Relaxed point defects in AgMg2InTe4 (I-42m)

Each is one defect in a periodic cell, named by the atoms that it adds and removes. Nearby atoms may have rearranged, and its site needn't be the most stable one. Unless it was free, the lattice is the bulk crystal's, which may come from another functional.

One Ag vacancy (Ag7In8Mg16Te32), relaxed in r2SCAN+rVV10:
63
Lattice="-12.9656 0 0 -12.9656 -12.9656 0 6.4828 6.4828 12.7187" pbc="T T T"
In -9.765 -9.765 0.045
Ag -12.966 -6.483 0
Ag -6.483 -6.483 0
In -3.2 -3.2 0.045
Ag -6.483 0 0
Te -11.448 -11.448 1.464
Te -1.518 -1.518 1.464
Te -17.82 -11.345 1.601
Te -14.586 -8.111 1.601
Te -8.107 -8.107 1.599
Te -11.345 -4.854 1.601
Te -4.858 -4.858 1.599
Te -8.111 -1.621 1.601
Mg -12.913 -9.774 3.115
Mg -13.018 -3.192 3.115
Mg -3.192 -0.052 3.115
Mg -9.774 0.052 3.115
Mg -19.446 -9.729 3.178
Mg -16.203 -6.485 3.178
Mg -9.729 -6.481 3.178
Mg -6.485 -3.237 3.178
Te -11.342 -1.624 4.731
Te -1.624 1.624 4.731
Te -17.827 -8.104 4.768
Te -11.35 -8.119 4.751
Te -8.104 -4.862 4.768
Te -14.582 -4.847 4.751
Te -4.847 -1.616 4.751
Te -8.119 1.616 4.751
In 0 0 6.333
Ag -9.712 -9.712 6.364
In -12.966 -6.483 6.359
In -6.483 -6.483 6.386
Ag -3.253 -3.253 6.364
Ag -9.736 -3.23 6.354
In -6.483 0 6.359
Ag -3.23 3.23 6.354
Te -14.601 -8.099 7.968
Te -8.107 -8.107 7.987
Te -11.33 -4.867 7.968
Te -4.859 -4.859 7.987
Te -8.099 -1.636 7.968
Te -1.621 -1.621 7.951
Te -4.867 1.636 7.968
Te 1.621 1.621 7.951
Mg -12.967 -3.246 9.54
Mg -9.72 0.002 9.54
Mg -3.246 -0.002 9.54
Mg 0.002 3.246 9.54
Mg -16.257 -6.535 9.604
Mg -9.675 -6.431 9.604
Mg -6.535 -3.291 9.604
Mg -6.431 3.291 9.604
Te -14.594 -4.862 11.117
Te -11.341 -1.625 11.12
Te -4.862 -1.628 11.117
Te -8.103 1.628 11.117
Te -1.625 1.625 11.12
Te 1.628 4.862 11.117
Te -8 -4.965 11.254
Te -4.965 4.965 11.254
In -9.683 -3.283 12.673
In -3.283 3.283 12.673

One Te vacancy (Ag8In8Mg16Te31), relaxed in r2SCAN+rVV10:
63
Lattice="-12.9656 0 0 -12.9656 -12.9656 0 6.4828 6.4828 12.7187" pbc="T T T"
Ag -19.515 -6.565 0.02
In -9.728 -3.295 0.006
In -10.374 -9.976 0.589
Te -8.224 -8.177 1.54
Te -8.026 -1.64 1.523
Te -17.841 -11.339 1.582
Te -14.528 -8.128 1.559
Te -17.824 -4.929 1.57
Te -11.34 -4.911 1.595
Te -1.658 -1.645 1.644
Mg -12.651 -9.754 2.847
Mg -19.481 -9.652 3.093
Mg -12.965 -3.303 3.147
Mg -16.17 -6.532 3.164
Mg -9.611 -6.465 3.17
Mg -6.418 -3.258 3.163
Mg -3.218 0.087 3.189
Mg -9.428 -0.332 3.451
Te -1.404 1.701 4.569
Te -17.818 -8.131 4.735
Te -11.306 -8.097 4.681
Te -14.594 -4.877 4.748
Te -4.83 -1.579 4.737
Te -8.094 1.661 4.749
Te -8.078 -4.802 4.786
Te -11.403 -1.653 4.766
Ag -16.091 -9.772 6.231
In -19.407 -6.468 6.34
In -12.962 -6.522 6.328
Ag -9.747 -9.689 6.36
Ag -9.786 -3.274 6.414
Ag -3.243 -3.234 6.356
In -6.455 0.024 6.368
In -0.019 0.047 6.37
Te -14.605 -8.106 7.944
Te -8.089 -8.081 7.939
Te -8.112 -1.603 7.931
Te -4.784 1.64 7.916
Te -17.809 -4.858 7.969
Te -11.448 -4.852 8.011
Te -1.626 -1.602 7.957
Te 1.627 1.642 7.967
Mg -9.726 -6.454 9.507
Mg -6.424 -3.156 9.523
Mg -9.729 -0.005 9.54
Mg -6.445 3.251 9.489
Mg -0.007 3.27 9.537
Mg -16.127 -6.408 9.58
Mg -3.27 -0.039 9.59
Mg -13.14 -3.295 9.681
Te -8.094 -4.799 11.066
Te -11.369 -1.639 11.09
Te -1.605 1.614 11.105
Te -8.112 1.669 11.075
Te -4.803 4.855 11.091
Te 1.611 4.908 11.11
Te -4.824 -1.671 11.174
Te -14.875 -4.715 11.345
Ag 6.161 6.169 12.396
Ag -13.022 -6.341 12.571
Ag -6.488 0.004 12.608
In -9.741 -3.227 12.712
In 3.201 3.24 12.701
